Relaxed point defects in Pr2TeSiO4 (Pbcm)

Each is one defect in a periodic cell, named by the atoms that it adds and removes. Nearby atoms may have rearranged, and its site needn't be the most stable one. Unless it was free, the lattice is the bulk crystal's, which may come from another functional.

Si in place of one O atom (O31Pr16Si9Te8, charge +3, atomic moments summing to 0.6 μB), loosely relaxed in r2SCAN:
64
Lattice="6.3729 -7.2928 0 -6.3729 -7.2928 0 0 0 -11.3018" pbc="T T T"
Si -0.612 -9.124 -11.275
Si 0.695 -5.525 -11.3
Pr 2.51 -9.225 -11.226
Pr 3.833 -5.639 -11.173
Pr -2.38 -5.541 -11.25
Si -0.677 -1.704 -11.197
Pr -3.66 -9.598 -10.905
O 1.667 -6.773 -10.909
O -1.516 -3.059 -10.925
O -1.482 -10.453 -10.836
O -0.27 -12.776 -10.037
O 0.383 -8.974 -9.966
O -0.301 -5.357 -9.995
O 0.356 -1.557 -9.929
Te 2.597 -11.536 -8.559
Pr -0.636 -10.651 -8.452
Te 3.8 -7.883 -8.468
Te -2.6 -7.788 -8.501
Pr 0.723 -7.009 -8.463
Pr -0.687 -3.352 -8.457
Te 2.594 -4.227 -8.419
Pr -5.707 -7.001 -8.335
O -0.29 -12.574 -6.917
O 0.273 -8.931 -6.93
O -0.293 -5.298 -6.944
O 0.292 -1.674 -6.903
O -1.722 -10.325 -6.032
O -4.674 -6.687 -5.993
O 1.707 -6.687 -6.048
O -1.725 -3.059 -6.044
Pr -3.924 -9.123 -5.653
Pr -2.447 -5.432 -5.736
Pr 3.891 -5.427 -5.66
Si 0.726 -12.718 -5.622
Si -0.755 -9.066 -5.643
Pr 2.457 -9.076 -5.646
Si 0.718 -5.45 -5.644
Si -0.745 -1.82 -5.627
O 4.649 -7.849 -5.252
O 1.715 -11.479 -5.236
O -1.738 -7.822 -5.229
O 1.68 -4.188 -5.238
O 0.281 -9.215 -4.358
O -0.313 -5.597 -4.36
O -0.314 -12.863 -4.349
O 0.257 -1.938 -4.319
Pr 0.661 -11.12 -2.872
Pr 5.481 -7.508 -2.916
Te -3.83 -6.771 -2.882
Te -2.668 -10.226 -2.769
Pr -0.643 -7.564 -2.799
Te 2.527 -6.599 -2.829
Pr 0.677 -3.914 -2.848
Te -2.552 -3.089 -2.767
O -0.615 -12.623 -1.389
O 0.393 -9.262 -1.275
O -0.33 -5.634 -1.285
O 0.495 -1.53 -1.148
Si -4.848 -7.394 -0.762
O 1.675 -11.623 -0.426
O -1.621 -7.914 -0.365
O 4.649 -7.852 -0.384
O 1.646 -4.264 -0.394
Si 0.498 -12.709 -0.177

Si in place of one O atom (O31Pr16Si9Te8, charge +1, atomic moments summing to 0.5 μB), loosely relaxed in r2SCAN:
64
Lattice="6.3729 -7.2928 0 -6.3729 -7.2928 0 0 0 -11.3018" pbc="T T T"
Pr 2.492 -9.154 -11.281
Si -0.649 -9.089 -11.281
Si -0.667 -1.861 -11.285
Pr 3.896 -5.659 -11.184
Pr -2.357 -5.424 -11.244
Pr -3.737 -9.619 -11.008
O -1.516 -10.422 -10.86
O 1.684 -6.817 -10.883
O -1.672 -3.069 -10.828
O -0.279 -12.684 -9.999
O 0.349 -8.955 -9.971
O -0.244 -5.331 -10.001
O 0.339 -1.668 -9.985
Te 2.578 -11.555 -8.517
Pr -0.666 -10.639 -8.458
Te 3.804 -7.881 -8.471
Te -2.605 -7.832 -8.513
Pr 0.731 -7.009 -8.459
Pr -0.712 -3.34 -8.451
Pr -5.705 -7.003 -8.391
Te 2.602 -4.249 -8.421
O -0.304 -12.61 -6.918
O 0.28 -8.917 -6.934
O -0.3 -5.305 -6.946
O 0.288 -1.654 -6.92
O -1.702 -10.326 -6.044
O -4.665 -6.689 -5.977
O 1.704 -6.694 -6.045
O -1.711 -3.048 -6.048
Pr -3.916 -9.121 -5.671
Si -0.756 -9.05 -5.655
Pr -2.464 -5.416 -5.711
Si 0.714 -12.729 -5.621
Pr 2.458 -9.052 -5.6
Si 0.715 -5.457 -5.648
Pr 3.904 -5.431 -5.588
Si -0.734 -1.804 -5.626
O 1.678 -11.461 -5.268
O -1.757 -7.813 -5.264
O 1.688 -4.204 -5.255
O 4.665 -7.846 -5.237
O 0.267 -9.18 -4.366
O -0.314 -5.61 -4.369
O -0.313 -12.882 -4.341
O 0.291 -1.947 -4.344
Pr 0.611 -11.099 -2.863
Te -2.641 -10.224 -2.837
Pr -0.725 -7.553 -2.796
Pr 5.622 -7.594 -2.796
Te 2.571 -6.728 -2.828
Te -3.855 -6.528 -2.814
Pr 0.73 -3.943 -2.832
Te -2.591 -3.095 -2.813
O -0.573 -12.596 -1.343
O 0.336 -9.187 -1.3
O -0.293 -5.638 -1.281
O 0.261 -2.148 -1.294
Si -4.658 -7.15 -0.555
O 1.589 -11.362 -0.394
O -1.642 -7.866 -0.363
O 4.746 -7.893 -0.404
O 1.77 -4.384 -0.417
Si 0.557 -12.585 -0.123
Si 0.738 -5.564 -0.004

Si in place of one O atom (O31Pr16Si9Te8, charge +5, atomic moments summing to 0.6 μB), loosely relaxed in r2SCAN:
64
Lattice="6.3729 -7.2928 0 -6.3729 -7.2928 0 0 0 -11.3018" pbc="T T T"
Si -0.672 -9.087 -11.284
Pr 3.907 -5.411 -11.285
Si -0.573 -1.839 -11.191
Pr -3.723 -9.359 -11.099
Si 0.791 -12.466 -10.975
O -1.65 -2.994 -11.025
O -1.589 -10.382 -10.855
O 1.763 -6.68 -10.908
O -0.304 -5.338 -10.066
O 0.345 -8.938 -9.998
O 0.422 -1.765 -9.911
O -0.358 -12.527 -9.84
Te 3.733 -8.084 -8.591
Te -3.736 -4.603 -8.603
Te -2.722 -7.667 -8.509
Pr 0.745 -7.003 -8.493
Te 2.6 -4.165 -8.492
Pr -0.688 -3.486 -8.485
Pr -0.734 -10.59 -8.39
Pr -5.91 -7.096 -8.287
O 0.271 -1.814 -6.98
O -0.351 -12.567 -6.913
O 0.22 -8.888 -6.92
O -0.317 -5.377 -6.942
O -1.771 -10.296 -6.07
O 1.748 -6.713 -6.074
O -1.816 -3.163 -6.142
O -4.786 -6.761 -5.98
Pr -3.966 -9.148 -5.657
Si 0.711 -5.517 -5.659
Si -0.794 -1.967 -5.748
Si 0.67 -12.748 -5.627
Si -0.799 -9.058 -5.625
Pr 2.395 -9.078 -5.625
Pr -2.479 -5.472 -5.623
Pr 3.847 -5.372 -5.636
O 4.649 -7.938 -5.412
O 1.675 -11.519 -5.254
O 1.67 -4.247 -5.251
O -1.815 -7.848 -5.175
O 0.246 -9.244 -4.359
O -0.292 -5.681 -4.359
O 0.189 -2.087 -4.423
O -0.373 -12.892 -4.347
Pr 5.439 -7.67 -3.227
Pr 0.669 -11.174 -2.862
Pr 0.766 -4.007 -2.885
Te -2.57 -10.43 -2.78
Pr -0.731 -7.619 -2.813
Te 2.576 -6.84 -2.778
Te -2.527 -3.196 -2.821
Te -4.05 -6.821 -2.691
O 0.313 -9.251 -1.293
O -0.255 -5.652 -1.33
O 0.547 -1.651 -1.172
O -0.178 -12.828 -1.147
Si -5.782 -7.11 -0.82
O -1.704 -7.882 -0.382
O 1.666 -4.192 -0.427
O 1.775 -11.374 -0.309
O 5.261 -7.604 -0.328
Pr -2.347 -5.396 -0.156
Pr 2.45 -9.009 -0.13
Si 0.746 -5.481 -0.027

Si in place of one O atom (O31Pr16Si9Te8, charge -1, atomic moments summing to 0.5 μB), loosely relaxed in r2SCAN:
64
Lattice="6.3729 -7.2928 0 -6.3729 -7.2928 0 0 0 -11.3018" pbc="T T T"
Si -0.706 -1.919 -11.271
Pr 3.876 -5.632 -11.214
Pr -3.796 -9.575 -11.045
O -1.573 -10.395 -10.887
O 1.651 -6.818 -10.896
O -1.782 -3.079 -10.829
O -0.363 -12.577 -9.994
O 0.319 -8.96 -9.998
O -0.287 -5.345 -10.024
O 0.275 -1.844 -9.94
Te 2.527 -11.575 -8.527
Pr -0.701 -10.648 -8.474
Te -2.598 -7.896 -8.472
Te 3.771 -7.891 -8.497
Pr -5.705 -7.028 -8.522
Pr 0.704 -7.023 -8.488
Te 2.591 -4.272 -8.441
Pr -0.785 -3.389 -8.449
O -0.3 -5.337 -6.956
O -0.329 -12.626 -6.946
O 0.288 -8.938 -6.945
O 0.28 -1.683 -6.942
O 1.706 -6.714 -6.052
O -1.696 -10.353 -6.042
O -4.682 -6.708 -6.037
O -1.712 -3.058 -6.042
Si 0.704 -12.753 -5.665
Pr -3.928 -9.103 -5.673
Si -0.748 -9.078 -5.669
Si 0.717 -5.476 -5.665
Pr -2.493 -5.44 -5.696
Pr 2.467 -9.071 -5.625
Pr 3.916 -5.461 -5.59
Si -0.738 -1.795 -5.641
O 1.656 -11.471 -5.315
O -1.738 -7.84 -5.278
O 4.647 -7.84 -5.317
O 1.682 -4.217 -5.28
O -0.299 -12.901 -4.362
O 0.273 -9.201 -4.377
O -0.303 -5.631 -4.383
O 0.287 -1.936 -4.356
Pr 0.638 -11.12 -2.878
Te -2.661 -10.258 -2.863
Te -3.785 -6.522 -2.885
Pr 0.722 -3.975 -2.853
Pr -0.761 -7.559 -2.819
Te 2.624 -6.741 -2.832
Te -2.593 -3.029 -2.848
Pr 5.81 -7.57 -2.651
O -0.596 -12.528 -1.337
O 0.298 -9.184 -1.331
O -0.297 -5.659 -1.319
O 0.174 -2.318 -1.279
O 1.554 -11.309 -0.428
O -1.663 -7.86 -0.386
O 4.73 -7.919 -0.377
O 1.752 -4.397 -0.423
Si -4.786 -7.122 -0.342
Si 0.542 -12.552 -0.098
Si -0.682 -9.087 -0.006
Pr 2.473 -9.138 -0.019
Si 0.701 -5.566 -0.019
Pr -2.453 -5.445 -0.049

Si in place of one O atom (O31Pr16Si9Te8, charge -3, atomic moments summing to 0.5 μB), loosely relaxed in r2SCAN:
64
Lattice="6.3729 -7.2928 0 -6.3729 -7.2928 0 0 0 -11.3018" pbc="T T T"
Si 0.73 -12.787 -11.299
Si -0.752 -1.811 -11.296
Pr 2.453 -9.246 -11.234
Pr -2.354 -5.582 -11.153
O -1.728 -10.421 -10.86
O -4.641 -6.72 -10.896
O -1.651 -3.114 -10.888
O -0.267 -12.614 -10.004
O 0.276 -8.992 -10.042
O 0.148 -1.417 -10.001
Si 1.533 -4.189 -9.852
Pr 0.57 -6.669 -8.725
Te 2.551 -11.451 -8.464
Te -2.552 -7.806 -8.49
Te 3.674 -7.696 -8.536
Pr -5.662 -6.966 -8.469
Pr -0.856 -3.214 -8.46
Pr -0.604 -10.603 -8.447
Te 2.836 -4.01 -7.821
O -0.265 -12.62 -6.902
O 0.329 -8.95 -6.906
O -0.314 -5.224 -6.896
O 0.317 -1.599 -6.909
O -4.615 -6.685 -6.032
O 1.695 -6.685 -5.983
O -1.716 -2.987 -6.023
O -1.6 -10.383 -5.925
Pr 2.462 -8.983 -5.654
Si 0.758 -12.75 -5.632
Pr -3.884 -9.081 -5.562
Si -0.67 -9.098 -5.623
Si 0.699 -5.468 -5.625
Pr -2.462 -5.422 -5.629
Si -0.707 -1.762 -5.638
Pr 3.933 -5.44 -5.428
O 4.707 -7.798 -5.267
O 1.714 -11.487 -5.241
O -1.689 -7.874 -5.245
O 1.588 -4.204 -5.09
O -0.367 -5.687 -4.373
O -0.227 -12.923 -4.318
O 0.343 -9.237 -4.326
O 0.289 -1.916 -4.338
Te 2.592 -6.823 -2.972
Pr 0.594 -4.003 -2.863
Te -2.57 -3.099 -2.857
Pr 0.748 -11.248 -2.807
Te -2.583 -10.432 -2.83
Pr -0.774 -7.652 -2.826
Pr 5.644 -7.601 -2.789
Te -3.807 -6.744 -2.837
O -0.443 -5.75 -1.474
O -0.278 -12.963 -1.289
O 0.251 -9.367 -1.306
O 0.288 -1.997 -1.26
O 1.648 -4.566 -0.902
O 4.597 -7.938 -0.488
O 1.691 -11.539 -0.419
O -1.74 -7.971 -0.438
Si 0.671 -5.78 -0.168
Pr -3.936 -9.113 -0.056
O 1.757 -7.042 -0.075
Si -0.75 -9.195 -0.006
Pr 3.776 -5.545 -0.036

Si in place of one Te atom (O32Pr16Si9Te7, charge -1, atomic moments summing to 0.4 μB), relaxed in r2SCAN:
64
Lattice="6.3729 -7.2928 0 -6.3729 -7.2928 0 0 0 -11.3018" pbc="T T T"
Pr 3.895 -5.521 -11.28
Pr 2.495 -9.088 -11.206
O 1.67 -6.723 -10.95
O -1.712 -10.356 -10.912
O -4.687 -6.709 -10.905
O -1.671 -3.077 -10.92
O -0.306 -12.597 -10.02
O 0.276 -8.968 -10.013
O -0.302 -5.316 -10.019
O 0.336 -1.701 -10.034
Te 2.584 -11.421 -8.483
Pr -0.729 -10.631 -8.482
Si 3.708 -7.963 -8.488
Te -2.63 -7.871 -8.486
Pr -5.787 -7.033 -8.484
Pr 0.79 -7.041 -8.484
Te 2.621 -4.332 -8.482
Pr -0.718 -3.332 -8.482
O 0.275 -8.966 -6.953
O -0.307 -12.599 -6.944
O -0.3 -5.317 -6.946
O 0.336 -1.7 -6.931
O -1.712 -10.355 -6.051
O -4.686 -6.71 -6.058
O 1.677 -6.721 -6.014
O -1.669 -3.078 -6.042
Pr 2.5 -9.089 -5.768
Si 0.72 -12.75 -5.658
Si -0.725 -9.111 -5.654
Pr -2.471 -5.451 -5.658
Si 0.711 -5.461 -5.655
Pr 3.894 -5.509 -5.669
Si -0.703 -1.824 -5.653
Pr -3.89 -9.101 -5.642
O 1.701 -11.505 -5.271
O -1.695 -7.852 -5.261
O 1.695 -4.213 -5.269
O 4.71 -7.862 -5.243
O -0.293 -12.895 -4.363
O 0.293 -9.259 -4.369
O -0.307 -5.603 -4.36
O 0.318 -1.965 -4.358
Pr 0.739 -11.204 -2.832
Te -2.578 -10.355 -2.834
Pr -0.705 -7.583 -2.831
Pr 5.659 -7.581 -2.83
Te -3.795 -6.713 -2.829
Te 2.584 -6.701 -2.829
Pr 0.725 -3.932 -2.832
Te -2.554 -3.079 -2.832
O -0.295 -12.894 -1.299
O 0.293 -9.259 -1.295
O -0.31 -5.6 -1.303
O 0.319 -1.968 -1.305
O 1.7 -11.504 -0.395
O -1.695 -7.854 -0.405
O 4.713 -7.865 -0.426
O 1.695 -4.215 -0.394
Si 0.719 -12.749 -0.005
Pr -3.891 -9.104 -0.023
Si -0.726 -9.112 -0.01
Pr -2.471 -5.451 -0.005
Si 0.708 -5.46 -0.009
Si -0.702 -1.826 -0.011

Si in place of one Pr atom (O32Pr15Si9Te8, charge +1), loosely relaxed in r2SCAN:
64
Lattice="6.3729 -7.2928 0 -6.3729 -7.2928 0 0 0 -11.3018" pbc="T T T"
O -1.819 -10.274 -10.971
O 1.742 -6.728 -10.963
O -1.557 -3.079 -10.896
O -4.881 -6.699 -10.824
O -0.4 -12.377 -10.148
O 0.406 -1.58 -10.05
O 0.267 -8.997 -10.037
O -0.261 -5.371 -10.032
Si -5.508 -7.315 -9.233
Te -2.801 -7.735 -8.581
Te 2.709 -11.369 -8.479
Pr -0.759 -10.728 -8.456
Te 3.446 -8.668 -8.495
Pr 0.626 -7.099 -8.491
Te 2.724 -4.585 -8.502
Pr -0.456 -3.445 -8.449
O 0.226 -8.968 -6.955
O -0.296 -5.369 -6.946
O 0.319 -1.85 -6.901
O -0.323 -12.431 -6.844
O -1.844 -10.266 -6.084
O 1.723 -6.748 -6.054
O -1.752 -3.1 -5.959
O -4.586 -6.657 -5.892
Si 0.739 -12.741 -5.664
Si -0.8 -9.082 -5.674
Pr -3.981 -8.985 -5.679
Si 0.741 -5.501 -5.662
Si -0.744 -1.854 -5.66
Pr -2.476 -5.413 -5.563
Pr 3.947 -5.369 -5.564
Pr 2.428 -9.046 -5.457
O 4.67 -7.854 -5.336
O -1.73 -7.802 -5.27
O 1.685 -4.228 -5.271
O 1.707 -11.472 -5.208
O 0.211 -9.265 -4.372
O -0.273 -5.64 -4.358
O -0.265 -12.92 -4.331
O 0.263 -1.95 -4.335
Pr 0.714 -11.234 -2.879
Te -2.579 -10.421 -2.885
Pr 5.673 -7.565 -2.877
Pr 0.707 -3.94 -2.874
Pr -0.73 -7.581 -2.849
Te 2.566 -6.786 -2.846
Te -2.541 -3.106 -2.786
Te -3.804 -6.734 -2.72
O -0.288 -12.872 -1.366
O 0.26 -9.281 -1.321
O -0.271 -5.605 -1.316
O 0.305 -1.918 -1.326
O 1.742 -11.506 -0.427
O -1.666 -7.808 -0.442
O 1.691 -4.188 -0.408
O 4.692 -7.819 -0.317
Pr -3.844 -9.051 -0.23
Pr 2.439 -9.014 -0.205
Pr 3.908 -5.35 -0.158
Pr -2.4 -5.377 -0.059
Si 0.655 -12.645 -0.034
Si -0.748 -9.096 -0.019
Si 0.755 -5.477 -0.026
Si -0.694 -1.785 -0.029

Si in place of one Te atom (O64Pr32Si17Te15, charge -2), relaxed in r2SCAN:
128
Lattice="0 7.2928 -11.3018 0 7.2928 11.3018 12.7459 7.2928 0" pbc="T T T"
Pr 0.691 7.563 -8.476
Te 2.529 10.387 -8.477
Pr 5.589 11.295 -8.477
Te 10.158 14.044 -8.478
O 0.294 5.603 -6.935
O 6.065 9.26 -6.931
O 6.703 12.869 -6.911
O 12.431 16.548 -6.945
O 1.679 7.845 -6.065
O 4.695 11.479 -6.042
O 11.035 11.514 -6.043
O 8.056 15.151 -6.045
Pr 2.481 5.42 -5.652
Si 0.713 9.099 -5.661
Pr 8.844 12.76 -5.651
Pr 10.263 16.393 -5.663
Pr 3.892 9.096 -5.649
Si 7.086 9.112 -5.646
Si 5.664 12.73 -5.64
Si 12.025 12.751 -5.644
O 1.692 10.345 -5.275
O 4.672 6.708 -5.248
O 8.069 10.354 -5.241
O 11.057 14.005 -5.243
O 0.299 5.301 -4.356
O 6.07 8.954 -4.354
O 12.442 16.251 -4.368
O 6.682 12.587 -4.345
Pr 0.743 10.655 -2.855
Te 3.806 11.516 -2.853
Pr 0.743 3.362 -2.796
Te 3.806 4.222 -2.802
Pr 5.644 6.996 -2.811
Te 8.937 7.831 -2.824
Te 2.565 7.865 -2.841
Pr 7.063 10.637 -2.81
Te 10.18 11.484 -2.815
Pr 5.644 14.289 -2.842
Pr 12.052 14.289 -2.814
Te 8.938 15.123 -2.826
O 0.303 5.314 -1.275
O 6.682 5.294 -1.307
O 6.062 8.952 -1.273
O 12.442 8.958 -1.283
O 0.298 12.594 -1.295
O 6.674 12.604 -1.285
O 6.071 16.247 -1.298
O 12.429 16.275 -1.308
O 1.694 3.052 -0.377
O 4.7 6.686 -0.422
O 11.056 6.712 -0.408
O 1.708 10.35 -0.403
O 8.073 10.357 -0.404
O 4.672 13.999 -0.404
O 11.051 14.01 -0.396
O 8.07 17.646 -0.409
Si 0.713 1.806 0.01
Si 5.664 5.437 -0.012
Pr 8.844 5.469 0
Si 0.705 9.123 -0.016
Si 7.089 9.114 0.003
Pr 10.262 9.1 0.011
Pr 2.483 12.713 0.001
Si 5.65 12.754 0.001
Pr 8.849 12.759 0.011
Si 12.031 12.762 0.007
Pr 3.892 16.388 -0.004
Si 7.086 16.405 -0.004
Pr 10.272 16.401 0.01
Si 12.024 20.044 -0.007
Pr 2.513 5.45 0.18
Pr 3.888 8.963 0.185
O 4.694 4.186 0.39
O 1.648 7.85 0.368
O 8.055 7.859 0.394
O 4.677 11.513 0.42
O 11.044 11.516 0.403
O 1.68 15.139 0.414
O 8.069 15.16 0.396
O 11.033 18.807 0.392
O 0.279 5.612 1.313
O 6.703 5.576 1.259
O 6.091 9.298 1.299
O 12.431 9.255 1.294
O 0.294 12.895 1.284
O 6.674 12.923 1.288
O 6.065 16.553 1.279
O 12.445 16.579 1.279
Si 3.803 6.764 2.825
Pr 6.898 7.528 2.826
Pr 0.867 7.563 2.826
Te 8.927 10.392 2.826
Te 2.538 10.463 2.823
Pr 5.663 11.249 2.825
Pr 12.012 11.238 2.826
Te 3.814 14.068 2.825
Te 10.175 14.054 2.826
Pr 7.077 14.9 2.826
Te 8.922 17.691 2.826
Pr 12.021 18.509 2.826
O 0.279 5.613 4.337
O 6.091 9.298 4.352
O 6.674 12.925 4.362
O 12.445 16.579 4.372
O 4.678 11.514 5.227
O 11.045 11.516 5.247
O 1.648 7.85 5.282
O 8.068 15.16 5.255
Pr 2.511 5.45 5.472
Pr 3.89 8.964 5.468
Si 7.091 9.114 5.648
Si 5.649 12.755 5.648
Pr 8.848 12.759 5.641
Si 12.031 12.763 5.644
Pr 10.274 16.402 5.641
Si 0.705 9.122 5.667
O 11.052 14.011 6.048
O 4.701 6.687 6.072
O 1.706 10.351 6.053
O 8.073 10.357 6.055
O 0.304 5.315 6.926
O 6.063 8.951 6.924
O 6.673 12.604 6.935
O 12.43 16.274 6.959
Te 2.566 7.866 8.491
Pr 7.063 10.637 8.461
Te 10.179 11.485 8.465
Pr 12.052 14.29 8.464
